Relaxed structures from a DFT study of the aqueous equilibrium [Y(H2O)8]³⁺ + C2H4NO2⁻ ⇌ [Y(C2H4NO2)(H2O)6]²⁺ + 2 H2O; ligand, in any protonation state: glycinate

They can include metastable forms and fragments. Learned potentials proposed many of the starting structures.

A dissolved species (2 C, 16 H, 1 N, 8 O and 1 Y atoms, charge +2, singlet), relaxed in B3LYP-D4 in a continuum of water:
28
pbc="F F F"
Y -0.113 0.405 0.112
N 1.412 -1.515 -0.388
C 0.732 -2.572 -1.149
C -0.415 -2.006 -1.986
O -0.838 -0.839 -1.653
O -0.899 -2.691 -2.902
H 2.179 -1.126 -0.942
H 1.844 -1.901 0.453
H 0.281 -3.288 -0.444
H 1.414 -3.14 -1.8
O 1.74 0.603 1.687
O 1.675 1.412 -1.116
O -0.596 -1.249 1.771
O -0.574 2.343 1.474
O -2.52 0.255 0.476
O -1.003 2.078 -1.425
H -1.456 2.75 1.476
H 1.509 2.277 -1.523
H -1.55 1.703 -2.134
H -1.406 -1.162 2.297
H -3.004 -0.127 -0.274
H 2.115 1.49 1.809
H -1.529 2.8 -1.047
H -0.27 2.36 2.396
H 0.079 -1.62 2.361
H 1.587 0.261 2.583
H 2.594 1.425 -0.807
H -2.988 1.077 0.693

A dissolved species (2 C, 18 H, 1 N, 9 O and 1 Y atoms, charge +2, singlet), relaxed in B3LYP-D4 in a continuum of water:
31
pbc="F F F"
Y 0.277 -0.139 -0.192
N -1.21 1.479 1.07
C -2.469 0.865 1.511
C -2.851 -0.333 0.643
O -1.935 -0.805 -0.119
O -3.999 -0.804 0.734
H -1.406 2.241 0.419
H -0.73 1.904 1.865
H -2.348 0.482 2.535
H -3.309 1.577 1.53
O -0.521 1.615 -1.72
O -0.439 -1.091 -2.374
O 0.315 -2.581 0.057
O 2.568 -0.874 0.516
O 2.011 0.053 -1.954
O 0.216 -0.702 2.187
O 1.595 1.759 0.567
H -0.476 1.345 -2.651
H -0.092 2.484 -1.678
H 0.125 -1.784 -2.751
H -1.305 -1.508 -2.232
H 1.108 -3.04 -0.261
H -0.435 -3.043 -0.349
H 2.652 -1.349 1.357
H 3.087 -1.387 -0.123
H 1.716 0.41 -2.806
H 2.806 0.559 -1.725
H 0.565 -0.076 2.84
H 0.572 -1.569 2.437
H 2.548 1.665 0.406
H 1.364 2.65 0.262

A dissolved species (2 C, 20 H, 1 N, 10 O and 1 Y atoms, charge +2, singlet), relaxed in B3LYP-D4 in a continuum of water:
34
pbc="F F F"
Y -0.017 -0.662 0.498
N 1.125 2.682 -1.424
C -0.172 2.53 -2.12
C -0.601 1.069 -2.198
O 0.171 0.21 -1.664
O -1.694 0.804 -2.739
H 1.139 2.149 -0.461
H 1.894 2.304 -1.988
H -0.936 3.083 -1.555
H -0.112 2.963 -3.129
O 0.326 -2.738 -0.766
O 1.334 -2.113 1.941
O 2.501 -0.792 -0.141
O -1.526 -2.198 1.691
O -0.277 -0.094 2.952
O 1.175 1.258 0.782
O -2.135 -1.221 -0.841
O -1.758 1.02 0.663
H 1.333 3.673 -1.259
H 0.247 -2.637 -1.728
H 1.188 -3.161 -0.625
H 2.18 -2.31 1.506
H 0.959 -2.969 2.201
H 2.65 -0.763 -1.098
H 2.498 0.147 0.156
H -2.411 -2.289 1.304
H -1.668 -1.871 2.595
H -0.447 0.836 3.165
H 0.523 -0.331 3.448
H 1.143 1.735 1.622
H -2.152 -2.126 -1.189
H -2.139 -0.639 -1.635
H -2.681 0.726 0.713
H -1.662 1.724 1.323

A dissolved species (2 C, 14 H, 1 N, 7 O and 1 Y atoms, charge +2, singlet), relaxed in B3LYP-D4 in a continuum of water:
25
pbc="F F F"
Y 0.055 -0.068 0.432
N -0.164 -0.485 -1.997
C -0.886 0.611 -2.663
C -1.879 1.277 -1.71
O -2.775 2.002 -2.166
O -1.689 1.06 -0.454
H 0.721 -0.67 -2.476
H -0.705 -1.352 -2.071
H -0.164 1.388 -2.959
H -1.412 0.286 -3.573
O 2.296 0.063 -0.328
O -1.643 -0.656 1.958
O 1.369 -0.482 2.417
O 0.479 2.114 1.246
O 0.231 -2.436 0.284
H 2.538 0.521 -1.15
H 2.991 0.28 0.314
H -2.521 -0.243 1.939
H -1.477 -0.918 2.878
H 1.654 -1.392 2.597
H 1.061 -0.129 3.268
H 1.065 2.278 2.001
H -0.255 2.745 1.326
H 0.143 -2.962 1.096
H 0.969 -2.83 -0.209

A dissolved species (2 C, 18 H, 1 N, 9 O and 1 Y atoms, charge +2, singlet), relaxed in B3LYP-D4 in a continuum of water:
31
pbc="F F F"
Y -0.044 -0.652 0.548
N 1.495 2.368 -1.569
C 0.14 2.411 -2.167
C -0.515 1.033 -2.179
O 0.149 0.078 -1.656
O -1.66 0.923 -2.656
H 1.5 1.859 -0.598
H 2.151 1.865 -2.176
H -0.484 3.084 -1.563
H 0.193 2.816 -3.187
O 0.556 -2.562 -0.82
O 1.795 -1.718 1.741
O -0.989 -2.621 1.664
O -0.474 -0.15 2.9
O 1.439 0.982 0.667
O -2.236 -1.083 -0.559
O -1.509 1.295 0.643
H 1.866 3.317 -1.448
H 0.707 -2.347 -1.755
H 1.299 -3.125 -0.551
H 2.686 -1.49 1.432
H 1.787 -2.684 1.833
H -1.414 -3.278 1.09
H -1.619 -2.459 2.384
H -0.459 0.788 3.148
H 0.112 -0.595 3.533
H 1.847 1.299 1.483
H -2.384 -2.003 -0.827
H -2.266 -0.559 -1.388
H -2.451 1.171 0.84
H -1.217 2.037 1.194

A dissolved species with 12 outer waters (2 C, 40 H, 1 N, 20 O and 1 Y atoms, charge +2, singlet), relaxed in B3LYP-D4 in a continuum of water:
64
pbc="F F F"
Y 0.483 -0.586 0.216
N 1.751 -2.768 0.19
C 1.936 -3.291 -1.168
C 0.814 -2.822 -2.089
O 0.099 -1.851 -1.68
O 0.661 -3.384 -3.197
H 2.649 -2.691 0.67
H 1.187 -3.413 0.745
H 2.002 -4.389 -1.206
H 2.872 -2.893 -1.588
O 2.219 -0.106 1.807
O 2.466 -0.092 -0.988
O -0.185 -1.785 2.174
O -0.404 1.281 1.547
O -1.928 -0.865 -0.026
O -0.084 1.13 -1.442
H -1.384 1.389 1.457
H 2.369 0.115 -1.943
H -0.995 1.26 -1.813
H -1.101 -2.129 2.28
H -2.284 -1.037 -0.932
H 2.561 0.82 1.791
H 0.212 2.004 -1.107
H -0.209 1.403 2.505
H 0.16 -1.512 3.053
H 1.988 -0.3 2.743
H 3.323 0.3 -0.686
H -2.446 -0.103 0.335
O -3.069 1.321 1.119
H -3.454 1.964 0.463
H -3.713 1.229 1.836
O 1.618 0.514 -3.545
H 1.982 1.314 -3.954
H 0.9 0.833 -2.953
O 4.765 1.12 -0.203
H 5.355 0.536 0.296
H 4.326 1.686 0.474
O -1.558 -2.433 -4.426
H -1.984 -3.188 -4.859
H -0.736 -2.8 -4
O 3.128 2.477 1.522
H 2.38 2.902 1.034
H 3.342 3.065 2.262
O -2.73 -2.734 1.853
H -2.626 -2.12 1.091
H -3.459 -2.366 2.376
O -3.983 2.903 -0.848
H -3.482 2.434 -1.561
H -3.624 3.803 -0.834
O 0.043 1.782 4.236
H -0.77 1.986 4.726
H 0.631 2.538 4.393
O 1.154 -0.698 4.276
H 1.537 -1.042 5.097
H 0.764 0.183 4.483
O 0.88 3.218 0.143
H 0.509 4.112 0.183
H 0.33 2.664 0.751
O -2.512 1.42 -2.609
H -2.789 0.468 -2.659
H -2.426 1.721 -3.526
O -3.02 -1.225 -2.513
H -2.514 -1.715 -3.219
H -3.931 -1.554 -2.551

A dissolved species with 12 outer waters (2 C, 42 H, 1 N, 21 O and 1 Y atoms, charge +2, singlet), relaxed in B3LYP-D4 in a continuum of water:
67
pbc="F F F"
Y 0.035 0.214 0.743
N -1.309 1.712 2.333
C -2.411 1.003 2.986
C -2.897 -0.158 2.127
O -2.087 -0.607 1.254
O -4.04 -0.629 2.332
H -1.682 2.419 1.697
H -0.755 2.212 3.028
H -2.05 0.563 3.93
H -3.263 1.654 3.237
O -1.355 1.8 -0.497
O -0.772 -1.087 -1.102
O 0.124 -2.359 1.244
O 2.366 -0.687 0.598
O 1.249 0.958 -1.362
O 0.727 -0.151 3.046
O 1.366 2.234 1.259
H -1.79 1.496 -1.33
H -0.844 2.599 -0.742
H -0.259 -1.409 -1.869
H -1.717 -1.287 -1.293
H 0.591 -2.71 0.453
H -0.809 -2.594 1.119
H 2.674 -1.089 1.445
H 2.342 -1.44 -0.041
H 0.817 0.818 -2.245
H 2.148 0.607 -1.445
H 0.95 0.68 3.525
H 1.519 -0.724 3.162
H 2.319 2.082 1.027
H 1.088 2.963 0.664
O 2.959 -1.759 3.041
H 2.546 -2.645 3.203
H 3.719 -1.678 3.635
O 0.765 -1.927 -3.317
H 0.551 -1.02 -3.653
H 0.284 -2.544 -3.888
O -3.376 -1.499 -1.838
H -4.014 -1.677 -1.094
H -3.514 -2.208 -2.483
O 0.665 2.441 -5.724
H 1.377 2.133 -6.307
H 0.997 3.277 -5.359
O -5.068 -1.955 0.216
H -5.117 -2.9 0.426
H -4.67 -1.529 1.024
O 0.645 3.652 -1.001
H 0.884 4.427 -1.531
H 1.1 2.88 -1.399
O -2.567 0.922 -2.802
H -3.261 1.467 -3.2
H -2.999 0.077 -2.524
O 0.023 0.632 -3.749
H 0.248 1.279 -4.459
H -0.932 0.752 -3.539
O 1.396 2.372 4.012
H 2.283 2.451 4.393
H 1.507 2.537 3.048
O 3.925 1.556 0.632
H 4.203 1.885 -0.236
H 3.54 0.665 0.463
O 1.851 -2.866 -0.937
H 2.487 -3.586 -1.063
H 1.546 -2.604 -1.834
O 1.33 -3.903 3.22
H 1.598 -4.746 2.822
H 0.812 -3.441 2.52

A dissolved species with 12 outer waters (2 C, 44 H, 1 N, 22 O and 1 Y atoms, charge +2, singlet), relaxed in B3LYP-D4 in a continuum of water:
70
pbc="F F F"
Y 0.43 -0.313 0.565
N 0.231 3.007 -1.55
C -0.972 2.453 -2.204
C -0.93 0.932 -2.281
O -0.069 0.341 -1.574
O -1.748 0.349 -3.033
H 0.451 2.554 -0.622
H 1.082 2.853 -2.134
H -1.861 2.741 -1.624
H -1.069 2.881 -3.211
O 0.217 -2.316 -0.838
O 1.963 -1.672 1.852
O 2.586 -0.431 -0.701
O -1.162 -1.86 1.69
O 0.189 0.127 3.013
O 1.226 1.78 0.764
O -2.484 -2.133 -1.784
O -1.586 1 0.774
H 0.125 4.031 -1.4
H 0.409 -2.188 -1.791
H 0.665 -3.16 -0.564
H 2.688 -2.09 1.336
H 1.519 -2.426 2.3
H 2.506 -0.432 -1.689
H 3.121 0.375 -0.507
H -2.055 -2.082 1.311
H -1.337 -1.411 2.533
H -0.317 0.944 3.239
H 1.021 0.168 3.506
H 0.985 2.248 1.574
H -1.595 -2.327 -1.422
H -2.366 -1.259 -2.214
H -2.516 0.661 0.832
H -1.518 1.617 1.534
O -3.974 1.209 3.852
H -4.69 1.823 4.081
H -3.967 0.558 4.572
O 0.465 -3.895 2.537
H -0.291 -3.313 2.287
H 0.22 -4.327 3.369
O -0.163 5.838 -1.213
H -0.486 6.078 -0.33
H 0.649 6.359 -1.322
O 2.7 2.418 -2.879
H 3.149 2.367 -2.007
H 2.601 1.481 -3.153
O 1.548 -4.515 0.035
H 2.417 -4.062 0.054
H 1.224 -4.469 0.96
O -3.596 -2.337 0.628
H -4.047 -3.187 0.739
H -3.323 -2.278 -0.329
O 2.476 -0.334 -3.425
H 1.667 -0.863 -3.64
H 3.211 -0.769 -3.883
O -1.493 2.253 3.243
H -2.384 1.984 3.57
H -1.331 3.149 3.572
O -4.174 0.29 1.169
H -4.189 0.493 2.128
H -4.131 -0.689 1.094
O 3.568 2.079 -0.248
H 2.681 2.081 0.254
H 4.256 2.352 0.376
O 3.757 -2.765 0.038
H 4.718 -2.753 0.156
H 3.511 -1.906 -0.384
O 0.191 -1.763 -3.648
H -0.573 -1.152 -3.585
H -0.028 -2.397 -4.347
